Relaxed point defects in Sc2Ge2O7 (C2/m)

Each is one defect in a periodic cell, named by the atoms that it adds and removes. Nearby atoms may have rearranged, and its site needn't be the most stable one. Unless it was free, the lattice is the bulk crystal's, which may come from another functional.

Ge in place of one O atom (Ge13O41Sc12, charge +1, atomic moments summing to 0.8 μB), loosely relaxed in r2SCAN:
66
Lattice="2.1202 0 -9.6101 1.0601 -8.7003 -4.805 -9.8518 -4.3502 0.0439" pbc="T T T"
O -1.878 -10.089 -13.492
O 0.255 -8.63 -13.083
Ge -2.082 -8.605 -12.538
Ge -4.214 -10.602 -12.215
O -3.813 -8.79 -12.051
Ge 0.932 -8.848 -11.445
Ge -5.801 -8.383 -11.421
O -5.553 -10.382 -10.89
O -1.358 -8.65 -10.929
O 2.034 -4.37 -10.906
O -6.068 -6.662 -10.814
O 0.864 -7.352 -10.492
O -2.648 -5.935 -10.548
Sc -1.176 -7.037 -9.633
Sc -4.567 -5.921 -9.571
Sc -1.045 -1.619 -9.618
Sc -4.51 -11.478 -9.456
Sc -7.69 -6.943 -9.463
Sc 2.049 -6.019 -9.549
O -6.386 -11.574 -8.613
O -3.167 -10.192 -8.595
O -3.42 -7.348 -8.566
O 0.108 -5.749 -8.622
O 0.18 -2.912 -8.612
O -6.375 -5.798 -8.457
O -3.989 -4.224 -8.521
O -0.884 -8.683 -8.366
O -7.206 -8.73 -8.323
Ge -6.982 -4.253 -7.668
Ge -3.492 -8.786 -7.562
Ge -0.195 -4.319 -7.62
O 1.554 -8.358 -7.105
Ge -0.152 -8.616 -6.755
Ge -3.533 -4.297 -6.822
O -1.742 -4.226 -6.826
O -4.975 -9.326 -6.72
O -8.296 -5.072 -6.692
Ge -6.724 -8.868 -6.625
O 0.899 -4.358 -6.205
O -5.728 -4.311 -6.206
O -2.424 -8.671 -6.137
O -3.82 -2.644 -6.075
O -0.39 -7.094 -5.868
O -3.631 -5.792 -5.882
O -0.525 -1.642 -5.758
O -6.757 -7.374 -5.696
O -7.015 -10.338 -5.638
Sc -5.221 -11.249 -5.096
Sc -8.733 -6.971 -4.904
Sc -5.518 -5.974 -4.896
Sc -2.23 -6.948 -4.847
Sc 0.949 -5.964 -4.8
Sc -2.328 -1.668 -4.765
O -4.113 -7.133 -3.856
O -7.47 -5.725 -3.865
O -0.879 -5.783 -3.803
O -1.144 -2.904 -3.668
O -4.987 -4.411 -3.553
O -8.507 -8.588 -3.537
Ge -1.152 -4.388 -2.756
Ge -7.762 -4.34 -2.824
O -2.641 -4.881 -1.967
Ge -4.367 -4.503 -1.896
O -6.704 -4.262 -1.411
O -4.38 -2.932 -1.065
O -1.273 -1.352 -0.916

Ge in place of one O atom (Ge13O41Sc12, charge +5, atomic moments summing to 0.8 μB), loosely relaxed in r2SCAN:
66
Lattice="2.1202 0 -9.6101 1.0601 -8.7003 -4.805 -9.8518 -4.3502 0.0439" pbc="T T T"
O -2.151 -10.223 -13.378
O -0.016 -8.739 -13.037
Ge -2.017 -8.629 -12.526
Ge -3.882 -10.736 -12.278
O -3.873 -8.847 -12.227
O 2.579 -8.649 -12.102
Ge -5.651 -8.657 -11.585
Ge 0.912 -8.705 -11.501
O -0.36 -4.697 -11.443
O -5.416 -10.382 -11.048
O 2.199 -4.509 -11.013
O -1.589 -8.687 -10.828
O -5.711 -7.183 -10.659
O 0.646 -7.269 -10.532
O -2.636 -5.778 -10.519
Sc -7.676 -7.097 -9.682
Sc -1.017 -1.664 -9.651
Sc -4.512 -5.868 -9.59
Sc -1.31 -7.04 -9.548
Sc 1.887 -6.039 -9.533
Sc -4.573 -11.46 -9.43
O -6.485 -11.585 -8.618
O -3.262 -10.135 -8.643
O -6.435 -5.834 -8.649
O 0.29 -2.869 -8.643
O -3.363 -7.221 -8.49
O 0.062 -5.763 -8.519
O -7.291 -8.74 -8.388
O -4.15 -4.1 -8.397
O -1.06 -8.709 -8.322
Ge -3.494 -8.728 -7.576
Ge -0.11 -4.24 -7.632
Ge -6.924 -5.306 -7.075
Ge -0.081 -8.774 -6.853
Ge -3.362 -4.352 -6.831
O -1.645 -4.038 -6.822
O -5.063 -9.151 -6.73
Ge -6.84 -8.676 -6.69
O 0.943 -4.193 -6.181
O -2.527 -8.71 -6.078
O -6.853 -6.925 -6.097
O -3.876 -2.724 -6.079
O -5.834 -4.423 -6.022
O -0.191 -7.305 -5.879
O -3.56 -5.776 -5.837
O -0.394 -1.478 -5.774
O -7.04 -10.131 -5.624
Sc -5.241 -11.076 -5.452
Sc -2.201 -7.039 -4.902
Sc 0.894 -5.88 -4.94
Sc -2.355 -1.628 -4.783
Sc -5.396 -5.986 -4.668
Sc 0.874 -2.531 -4.602
O -0.897 -5.82 -3.893
O -4.037 -7.116 -3.765
O -7.315 -5.823 -3.836
O -1.058 -2.939 -3.75
O -8.502 -8.635 -3.585
O -4.95 -4.345 -3.496
Ge -7.768 -4.4 -2.883
O 0.386 -0.455 -2.877
Ge -1.06 -4.436 -2.82
Ge -4.2 -4.437 -1.9
O -7 -4.195 -1.32
O -4.403 -2.847 -1.145
O -1.325 -1.5 -1.028

Ge in place of one O atom (Ge13O41Sc12, charge -1, atomic moments summing to 0.6 μB), loosely relaxed in r2SCAN:
66
Lattice="2.1202 0 -9.6101 1.0601 -8.7003 -4.805 -9.8518 -4.3502 0.0439" pbc="T T T"
O -2.042 -10.192 -13.449
O -5.015 -11.31 -13.296
Ge 2.541 -8.735 -13.273
O -0.185 -8.684 -12.915
Ge -2.147 -8.676 -12.51
O -3.936 -8.533 -12.421
Ge -5.471 -8.739 -11.632
Ge 1.07 -8.693 -11.535
O 1.735 -4.338 -10.866
O -1.734 -8.701 -10.777
O -5.739 -7.267 -10.682
O -5.742 -10.132 -10.57
O 0.727 -7.255 -10.534
O -2.45 -5.8 -10.538
Sc -1.166 -7.085 -9.568
Sc -7.649 -6.97 -9.62
Sc -4.4 -6.07 -9.65
Sc 2.087 -5.957 -9.619
Sc -4.497 -11.423 -9.539
Sc -1.137 -1.697 -9.548
O -6.496 -11.622 -8.598
O 0.171 -5.759 -8.635
O 0.281 -2.866 -8.606
O -3.185 -10.162 -8.514
O -3.126 -7.268 -8.537
O -6.068 -6.069 -8.5
O -7.302 -8.667 -8.356
O -0.812 -8.72 -8.346
O -4.245 -4.332 -8.26
Ge -6.215 -4.338 -7.751
Ge -0.07 -4.319 -7.662
Ge -3.371 -8.702 -7.542
O -1.755 -4.023 -7.327
Ge -6.679 -8.671 -6.712
O -4.912 -8.74 -6.715
Ge -0.201 -8.716 -6.683
Ge -3.366 -4.298 -6.702
O -2.382 -8.702 -6.052
O 0.758 -4.367 -6.109
O -0.413 -7.06 -6.035
O -5.762 -4.372 -6.008
O -6.947 -10.229 -5.919
O -6.959 -7.214 -5.758
O -3.518 -5.792 -5.798
O -3.648 -2.855 -5.731
O -0.362 -1.428 -5.737
Sc -5.479 -11.295 -4.884
Sc -8.759 -10.467 -4.788
Sc 0.978 -2.709 -4.805
Sc -2.28 -1.637 -4.77
Sc -2.243 -6.996 -4.749
Sc -5.581 -6.029 -4.744
O -0.929 -2.95 -3.889
O -4.16 -7.145 -3.823
O -0.805 -5.912 -3.787
O -7.574 -5.778 -3.787
O -8.638 -8.741 -3.461
O -5.317 -4.371 -3.447
Ge -1.041 -4.397 -2.891
Ge -7.767 -4.349 -2.76
O -2.787 -4.587 -2.72
O -9.332 -4.405 -1.962
Ge -4.343 -4.389 -1.964
O -6.819 -4.342 -1.255
O -1.478 -1.67 -1.23
O -4.496 -2.927 -0.992

Ge in place of one O atom (Ge13O41Sc12, charge -3, atomic moments summing to 0.7 μB), loosely relaxed in r2SCAN:
66
Lattice="2.1202 0 -9.6101 1.0601 -8.7003 -4.805 -9.8518 -4.3502 0.0439" pbc="T T T"
Ge 2.352 -8.73 -13.559
O -2.046 -10.177 -13.415
O -4.947 -11.433 -13.26
O -0.217 -8.644 -12.846
Ge -2.094 -8.653 -12.474
O -3.874 -8.472 -12.239
Ge -5.482 -8.675 -11.614
Ge 1.168 -8.681 -11.537
O 1.739 -4.337 -10.881
O -1.703 -8.724 -10.726
O -5.793 -7.211 -10.664
O -5.756 -10.094 -10.583
O -2.407 -5.839 -10.568
O 0.71 -7.232 -10.533
Sc -4.5 -11.395 -9.595
Sc -4.362 -6.065 -9.63
Sc 2.071 -5.947 -9.64
Sc 2.103 -2.59 -9.617
Sc -1.149 -7.136 -9.524
Sc -1.084 -1.683 -9.534
O -6.474 -11.6 -8.64
O 0.153 -5.779 -8.64
O 0.159 -3.003 -8.607
O -3.183 -10.187 -8.516
O -3.143 -7.309 -8.532
O -6.001 -5.989 -8.474
O -7.3 -8.671 -8.358
O -3.921 -4.353 -8.395
O -0.803 -8.748 -8.273
Ge -6.47 -4.363 -7.784
Ge -0.116 -4.411 -7.581
Ge -3.375 -8.74 -7.524
O -4.956 -8.845 -6.783
O -1.645 -4.072 -6.821
Ge -6.735 -8.743 -6.686
Ge -3.388 -4.298 -6.72
Ge -0.169 -8.701 -6.567
O -0.514 -6.862 -6.162
O 0.926 -4.378 -6.155
O -5.821 -4.356 -6.111
O -2.422 -8.691 -6.014
O -6.931 -10.295 -5.858
O -6.898 -7.235 -5.769
O -3.602 -5.793 -5.811
O -3.692 -2.841 -5.758
O -0.348 -1.438 -5.748
Sc -5.422 -11.335 -4.841
Sc -2.205 -6.958 -4.763
Sc 1.041 -6.171 -4.791
Sc -5.547 -6.026 -4.807
Sc 1.006 -2.724 -4.831
Sc -2.249 -1.648 -4.754
O -0.866 -2.922 -3.879
O -4.172 -7.141 -3.841
O -7.548 -5.792 -3.824
O -0.859 -5.785 -3.778
O -8.517 -8.752 -3.516
O -5.331 -4.359 -3.52
Ge -7.724 -4.346 -2.819
Ge -1.155 -4.312 -2.847
O -2.888 -4.443 -2.743
Ge -4.463 -4.377 -1.956
O -9.282 -4.335 -2.028
O -6.696 -4.363 -1.346
O -1.556 -1.827 -1.334
O -4.508 -2.906 -0.984

Ge in place of one O atom (Ge13O41Sc12, charge -5, atomic moments summing to 0.7 μB), loosely relaxed in r2SCAN:
66
Lattice="2.1202 0 -9.6101 1.0601 -8.7003 -4.805 -9.8518 -4.3502 0.0439" pbc="T T T"
O -1.74 -10.211 -13.516
O 0.514 -8.646 -13.183
Ge -4.485 -10.4 -12.416
Ge -2.644 -8.711 -12.346
Ge 0.988 -8.814 -11.5
Ge -5.459 -8.507 -11.447
O -3.884 -7.501 -11.211
O -1.41 -8.675 -10.937
O -6.23 -6.98 -10.771
O 1.473 -4.373 -10.79
O 0.823 -7.325 -10.556
O -2.246 -5.574 -10.48
O -5.851 -9.582 -9.955
Sc -4.527 -11.279 -9.803
Sc -4.526 -6.093 -9.784
Sc -1.205 -7.069 -9.633
Sc 2.09 -5.946 -9.565
Sc -1.081 -1.604 -9.605
Sc 2.098 -2.709 -9.537
O -6.38 -11.666 -8.784
O -3.173 -10.102 -8.689
O -3.168 -7.189 -8.552
O 0.157 -5.882 -8.556
O 0.051 -2.983 -8.58
O -6.307 -5.998 -8.462
O -4.008 -4.354 -8.485
O -0.989 -8.7 -8.275
O -7.547 -8.687 -8.151
Ge -6.829 -4.345 -7.728
Ge -3.31 -8.683 -7.633
O 1.541 -8.683 -7.601
Ge -0.167 -4.432 -7.583
O -1.777 -4.637 -6.956
O -4.908 -8.961 -6.912
Ge -0.009 -8.662 -6.78
Ge -3.576 -4.462 -6.761
Ge -6.642 -8.843 -6.656
O -8.215 -4.992 -6.651
O -5.637 -4.468 -6.231
O -2.426 -8.637 -6.09
O 0.733 -4.366 -6.044
O -6.927 -10.429 -5.922
O -0.533 -1.628 -5.886
O -0.175 -7.209 -5.812
O -3.664 -5.996 -5.844
O -6.819 -7.475 -5.57
O -3.51 -3.079 -5.644
Sc -5.207 -11.361 -4.915
Sc 0.983 -2.626 -4.869
Sc -5.492 -6.079 -4.79
Sc -2.332 -1.672 -4.831
Sc -2.222 -7 -4.72
Sc -8.695 -10.355 -4.627
O -7.436 -5.862 -3.85
O -4.141 -7.283 -3.763
O -0.748 -5.913 -3.765
O -0.985 -2.715 -3.723
O -5.326 -4.39 -3.495
O -8.868 -8.485 -3.411
O -2.716 -4.609 -3.005
Ge -7.608 -4.374 -2.929
Ge -0.908 -4.319 -2.941
Ge -4.197 -4.355 -2.121
O -6.938 -4.342 -1.3
O -4.374 -2.825 -1.253
O -1.223 -1.384 -0.937

Ge in place of one Sc atom (Ge13O42Sc11, charge +1), relaxed in r2SCAN:
66
Lattice="2.1202 0 -9.6101 1.0601 -8.7003 -4.805 -9.8518 -4.3502 0.0439" pbc="T T T"
O -5.56 -11.471 -13.437
O -1.917 -10.175 -13.442
O 0.279 -8.647 -13.094
Ge -2.232 -8.73 -12.463
O -3.923 -9.027 -12.149
Ge -5.537 -8.734 -11.565
Ge 1.002 -8.674 -11.485
O -1.491 -8.651 -10.858
O 1.802 -4.34 -10.898
O -5.821 -10.157 -10.567
O -5.755 -7.24 -10.64
O 0.713 -7.2 -10.563
O -2.568 -5.797 -10.555
Sc -4.433 -11.348 -9.575
Sc -7.731 -10.364 -9.56
Sc -7.713 -7.048 -9.564
Sc -4.501 -5.937 -9.596
Sc -1.079 -1.632 -9.574
Sc -1.206 -6.997 -9.545
O -6.352 -11.559 -8.586
O 0.227 -5.802 -8.581
O -6.444 -5.729 -8.626
O -3.112 -10.14 -8.546
O -3.308 -7.254 -8.541
O 0.238 -2.891 -8.542
O -7.308 -8.694 -8.302
O -4.332 -4.19 -8.324
O -0.968 -8.609 -8.227
Ge -0.137 -4.366 -7.623
Ge -6.645 -4.264 -7.642
Ge -3.352 -8.703 -7.536
O -1.867 -4.467 -7.497
Ge 0.041 -8.643 -6.755
O -8.167 -4.409 -6.78
O -4.916 -9.101 -6.743
Ge -6.631 -8.723 -6.687
Ge -3.467 -4.297 -6.75
O -5.655 -4.293 -6.141
O -2.412 -8.596 -6.025
O 0.588 -4.394 -5.979
O -6.884 -7.23 -5.798
O -0.046 -7.139 -5.784
O -3.546 -5.783 -5.773
O -0.363 -1.467 -5.777
O -7.122 -10.158 -5.715
O -3.512 -2.85 -5.741
Sc -5.475 -11.293 -4.855
Sc -5.485 -6.003 -4.813
Ge 1.048 -5.913 -4.818
Sc 1.044 -2.605 -4.795
Sc -2.219 -6.986 -4.737
Sc -2.244 -1.598 -4.738
O -0.629 -5.853 -3.862
O -4.168 -7.258 -3.815
O -7.34 -5.862 -3.78
O -0.896 -2.879 -3.773
O -8.489 -8.733 -3.556
O -5.256 -4.336 -3.477
Ge -7.607 -4.358 -2.877
Ge -1.038 -4.39 -2.892
O 0.5 -0.205 -2.773
O -2.735 -4.808 -2.671
Ge -4.31 -4.403 -1.975
O -6.952 -4.256 -1.242
O -4.465 -2.939 -1.002
O -1.274 -1.378 -0.939

Ge in place of one Sc atom (Ge13O42Sc11, charge -1), loosely relaxed in r2SCAN:
66
Lattice="2.1202 0 -9.6101 1.0601 -8.7003 -4.805 -9.8518 -4.3502 0.0439" pbc="T T T"
O -2.046 -10.239 -13.295
O -4.987 -11.498 -13.162
O 0.061 -8.68 -13.118
Ge -2.272 -8.734 -12.411
O 2.556 -8.534 -12.412
O -3.833 -8.668 -11.595
Ge 0.995 -8.689 -11.606
Ge -5.577 -8.708 -11.51
O -1.335 -8.76 -10.9
O 1.664 -4.319 -10.901
O -5.895 -7.23 -10.585
O 0.806 -7.237 -10.615
O -2.439 -5.911 -10.648
O -5.903 -10.148 -10.538
Sc -4.521 -11.383 -9.603
Sc -1.122 -7.104 -9.605
Sc 2.061 -5.97 -9.616
Sc 2.071 -2.631 -9.635
Sc -1.214 -1.652 -9.587
Sc -4.431 -6.128 -9.528
O -6.502 -11.598 -8.585
O -3.141 -10.159 -8.608
O -2.927 -7.241 -8.583
O 0.098 -5.783 -8.624
O -6.381 -5.747 -8.628
O 0.141 -2.858 -8.595
O -0.719 -8.809 -8.388
O -7.59 -8.665 -8.295
O -3.946 -4.491 -8.318
Ge -3.426 -8.684 -7.683
O -5.125 -8.25 -7.71
Ge -6.612 -4.292 -7.648
Ge 0.016 -4.332 -7.62
O -8.169 -12.932 -6.761
Ge -0.061 -8.673 -6.76
Ge -6.616 -8.641 -6.793
O -1.542 -4.174 -6.786
Ge -3.279 -4.352 -6.705
O 0.971 -4.405 -6.118
O -2.849 -8.772 -6.029
O -0.664 -7.209 -6.012
O -5.982 -4.366 -6.001
O -6.37 -10.108 -5.903
O -6.845 -7.2 -5.784
O -3.679 -2.899 -5.774
O -0.172 -1.457 -5.83
O -3.657 -5.786 -5.743
Sc -8.769 -7.099 -4.771
Sc -2.325 -7.057 -4.828
Ge 0.953 -6.095 -4.768
Sc -5.578 -5.986 -4.764
Sc -2.214 -1.725 -4.828
Sc -5.454 -11.436 -4.745
O -0.829 -2.913 -3.853
O -4.301 -7.288 -3.805
O -0.951 -5.835 -3.818
O -7.545 -5.823 -3.734
O -8.432 -8.732 -3.493
O -5.409 -4.324 -3.459
Ge -1.196 -4.353 -2.891
Ge -7.652 -4.345 -2.765
O -2.928 -4.236 -2.743
Ge -4.492 -4.394 -1.928
O -6.719 -4.44 -1.245
O -1.441 -1.431 -0.998
O -4.562 -2.971 -0.898
